Relaxed structures: monolayer MoSSe (S side down) on TiN(110)

The learned potential PET-MAD placed the sheet on the contact. DFT then relaxed the sheet and the contact's outer planes.

The sheet on a slab of the contact (Mo11N48S11Se11Ti48), relaxed in r2SCAN+rVV10:
129
Lattice="-1.6183 8.4091 0 -11.3283 -2.803 0 0 0 27.1792" pbc="T T F"
N -9.912 -2.453 7.028
N -7.08 -1.752 7.028
N -4.248 -1.051 7.028
N -1.416 -0.35 7.028
N -10.721 1.752 7.028
N -7.889 2.453 7.028
N -5.057 3.153 7.028
N -2.225 3.854 7.028
Ti -10.317 -0.35 7.149
Ti -7.485 0.35 7.149
Ti -4.653 1.051 7.149
Ti -1.821 1.752 7.149
Ti -11.126 3.854 7.149
Ti -8.294 4.555 7.149
Ti -5.462 5.256 7.149
Ti -2.63 5.956 7.149
Ti -8.496 -2.102 8.406
Ti -5.664 -1.401 8.406
Ti -2.832 -0.701 8.406
Ti 0 0 8.406
Ti -9.305 2.102 8.406
Ti -6.473 2.803 8.406
Ti -3.641 3.504 8.406
Ti -0.809 4.204 8.406
N -8.901 0 8.479
N -6.069 0.701 8.479
N -3.237 1.401 8.479
N -0.405 2.102 8.479
N -9.71 4.205 8.479
N -6.878 4.905 8.479
N -4.046 5.606 8.479
N -1.214 6.307 8.479
N -9.912 -2.453 10.002
N -7.08 -1.752 10.002
N -4.248 -1.051 10.002
Ti -10.317 -0.35 9.98
N -1.416 -0.35 10.002
Ti -7.485 0.35 9.98
Ti -4.653 1.051 9.98
N -10.721 1.752 10.002
Ti -1.821 1.752 9.98
N -7.889 2.453 10.002
N -5.057 3.153 10.002
Ti -11.126 3.854 9.98
N -2.225 3.854 10.002
Ti -8.294 4.555 9.98
Ti -5.462 5.256 9.98
Ti -2.63 5.956 9.98
Ti -8.496 -2.102 11.527
Ti -5.664 -1.402 11.527
Ti -2.832 -0.701 11.527
N -8.901 0 11.483
Ti 0 0 11.527
N -6.069 0.701 11.483
N -3.237 1.401 11.483
Ti -9.305 2.102 11.527
N -0.405 2.102 11.483
Ti -6.473 2.803 11.527
Ti -3.641 3.504 11.527
N -9.71 4.205 11.483
Ti -0.809 4.204 11.527
N -6.878 4.905 11.483
N -4.046 5.606 11.483
N -1.214 6.307 11.483
N -7.098 -1.751 13.039
N -4.251 -1.052 13.027
N -1.411 -0.35 13.036
Ti -7.484 0.349 13.013
N -10.717 1.754 13.022
N -7.879 2.454 13.031
N -5.054 3.162 13.049
N -2.23 3.855 13.042
N -11.523 5.954 13.046
Ti -10.33 -0.358 13.053
Ti -4.632 1.067 13.055
Ti -1.807 1.755 13.107
Ti -11.105 3.863 13.08
Ti -8.304 4.568 13.116
Ti -5.501 5.252 13.099
Ti -2.64 5.95 13.069
Ti -5.704 -1.321 14.412
N -11.709 -0.705 14.389
Ti -2.842 -0.696 14.401
N -8.889 0.029 14.383
N -6.066 0.717 14.407
N -3.217 1.386 14.401
Ti -12.117 1.451 14.407
Ti -9.28 2.065 14.43
Ti -3.652 3.543 14.445
N -9.7 4.104 14.361
N -6.911 4.943 14.364
Ti -12.922 5.571 14.42
N -4.069 5.615 14.378
N -1.211 6.271 14.373
Ti -8.526 -1.967 14.459
Ti -6.456 2.675 14.453
S -11.17 1.871 16.773
S -7.903 1.984 16.778
S -9.52 -0.964 16.904
S -6.244 -0.945 16.851
S -4.669 2.052 16.853
S -3.032 4.664 16.87
S -12.765 4.831 16.914
S -9.503 4.873 16.924
S -4.66 7.557 16.916
S -1.468 1.936 16.967
S -6.234 4.766 16.974
Mo -7.886 0.045 18.344
Mo -9.532 2.95 18.336
Mo -11.137 0.045 18.401
Mo -4.686 0.162 18.401
Mo -6.254 2.896 18.432
Mo -4.62 5.658 18.45
Mo -1.432 5.677 18.366
Mo -1.427 0.101 18.478
Mo -3.056 2.876 18.476
Mo -11.115 5.671 18.491
Mo -7.88 5.669 18.47
Se -7.941 1.938 20.022
Se -11.114 1.961 20.028
Se -9.486 -0.83 20.108
Se -6.281 -0.824 20.088
Se -12.759 4.717 20.139
Se -2.993 4.762 20.138
Se -4.704 7.569 20.108
Se -4.688 1.96 20.164
Se -1.403 1.961 20.168
Se -9.493 4.714 20.154
Se -6.243 4.739 20.16

The sheet on a slab of the contact (Mo11N56S11Se11Ti56), relaxed in r2SCAN+rVV10:
145
Lattice="-1.6183 8.4091 0 -11.3283 -2.803 0 0 0 28.6939" pbc="T T F"
N -8.901 0 7.045
N -6.069 0.701 7.045
N -3.237 1.401 7.045
N -0.405 2.102 7.045
N -9.71 4.205 7.045
N -6.878 4.905 7.045
N -4.046 5.606 7.045
N -1.214 6.307 7.045
Ti -8.496 -2.102 7.161
Ti -5.664 -1.402 7.161
Ti -2.832 -0.701 7.161
Ti 0 0 7.161
Ti -9.305 2.102 7.161
Ti -6.473 2.803 7.161
Ti -3.641 3.504 7.161
Ti -0.809 4.204 7.161
Ti -10.317 -0.35 8.435
Ti -7.485 0.35 8.435
Ti -4.653 1.051 8.435
Ti -1.821 1.752 8.435
Ti -11.126 3.854 8.435
Ti -8.294 4.555 8.435
Ti -5.462 5.256 8.435
Ti -2.63 5.956 8.435
N -9.912 -2.453 8.492
N -7.08 -1.752 8.492
N -4.248 -1.051 8.492
N -1.416 -0.35 8.492
N -10.721 1.752 8.492
N -7.889 2.453 8.492
N -5.057 3.153 8.492
N -2.225 3.854 8.492
Ti -8.496 -2.102 9.996
Ti -5.664 -1.401 9.996
Ti -2.832 -0.701 9.996
N -8.901 0 10.016
Ti 0 0 9.996
N -6.069 0.701 10.016
N -3.237 1.401 10.016
Ti -9.305 2.102 9.996
N -0.405 2.102 10.016
Ti -6.473 2.803 9.996
Ti -3.641 3.504 9.996
N -9.71 4.205 10.016
Ti -0.809 4.204 9.996
N -6.878 4.905 10.016
N -4.046 5.606 10.016
N -1.214 6.307 10.016
N -9.912 -2.453 11.515
N -7.08 -1.752 11.515
N -4.248 -1.051 11.515
Ti -10.317 -0.35 11.513
N -1.416 -0.35 11.515
Ti -7.485 0.35 11.513
Ti -4.653 1.051 11.513
N -10.721 1.752 11.515
Ti -1.821 1.752 11.513
N -7.889 2.453 11.515
N -5.057 3.153 11.515
Ti -11.126 3.854 11.513
N -2.225 3.854 11.515
Ti -8.294 4.555 11.513
Ti -5.462 5.256 11.513
Ti -2.63 5.956 11.513
Ti -8.496 -2.102 13.048
Ti -5.664 -1.402 13.048
Ti -2.832 -0.701 13.048
N -8.901 0 12.999
Ti 0 0 13.048
N -6.069 0.701 12.999
N -3.237 1.401 12.999
Ti -9.305 2.102 13.048
N -0.405 2.102 12.999
Ti -6.473 2.803 13.048
Ti -3.641 3.504 13.048
N -9.71 4.205 12.999
Ti -0.809 4.204 13.048
N -6.878 4.905 12.999
N -4.046 5.606 12.999
N -1.214 6.307 12.999
N -1.421 -0.348 14.548
Ti -7.5 0.349 14.545
Ti -4.651 1.055 14.507
N -7.884 2.453 14.547
N -9.906 -2.452 14.56
N -4.268 -1.046 14.56
Ti -10.311 -0.347 14.598
N -10.728 1.753 14.565
Ti -1.803 1.771 14.554
N -5.044 3.152 14.557
Ti -11.136 3.849 14.578
N -2.226 3.86 14.576
Ti -8.273 4.561 14.595
Ti -5.473 5.262 14.623
Ti -2.666 5.948 14.604
N -8.688 6.658 14.571
Ti -8.477 -2.092 15.947
N -11.716 -0.715 15.909
Ti -2.872 -0.643 15.939
N -8.877 -0.029 15.9
Ti -0.011 -0.003 15.926
N -6.06 0.719 15.894
N -3.239 1.418 15.914
Ti -9.29 2.163 15.935
N -9.7 4.156 15.882
N -6.861 4.791 15.874
N -4.085 5.678 15.875
N -1.239 6.327 15.887
Ti -5.698 -1.237 15.997
Ti -6.442 2.77 15.959
Ti -3.618 3.357 15.998
Ti -0.82 4.233 15.976
S -8.389 2.552 18.292
S -5.127 2.66 18.286
S -6.744 -0.288 18.416
S -3.47 -0.266 18.355
S -11.581 2.535 18.377
S -1.888 2.734 18.354
S -9.989 5.509 18.424
S -6.733 5.549 18.44
S -1.888 8.238 18.425
S -10.014 -0.186 18.478
S -3.459 5.433 18.484
Mo -8.359 0.724 19.916
Mo -5.11 0.722 19.857
Mo -1.913 0.849 19.912
Mo -9.985 3.554 19.879
Mo -6.753 3.626 19.853
Mo -3.469 3.567 19.944
Mo -9.977 -2.023 19.99
Mo -11.607 0.748 19.985
Mo -8.34 6.35 20.008
Mo -5.104 6.343 19.979
Mo -1.844 6.331 19.956
Se -8.339 2.641 21.543
Se -5.159 2.614 21.537
Se -6.709 -0.15 21.624
Se -3.502 -0.148 21.597
Se -11.548 2.636 21.647
Se -1.93 8.245 21.614
Se -9.955 -0.164 21.68
Se -1.908 2.637 21.68
Se -9.985 5.395 21.653
Se -6.714 5.392 21.668
Se -3.465 5.415 21.668
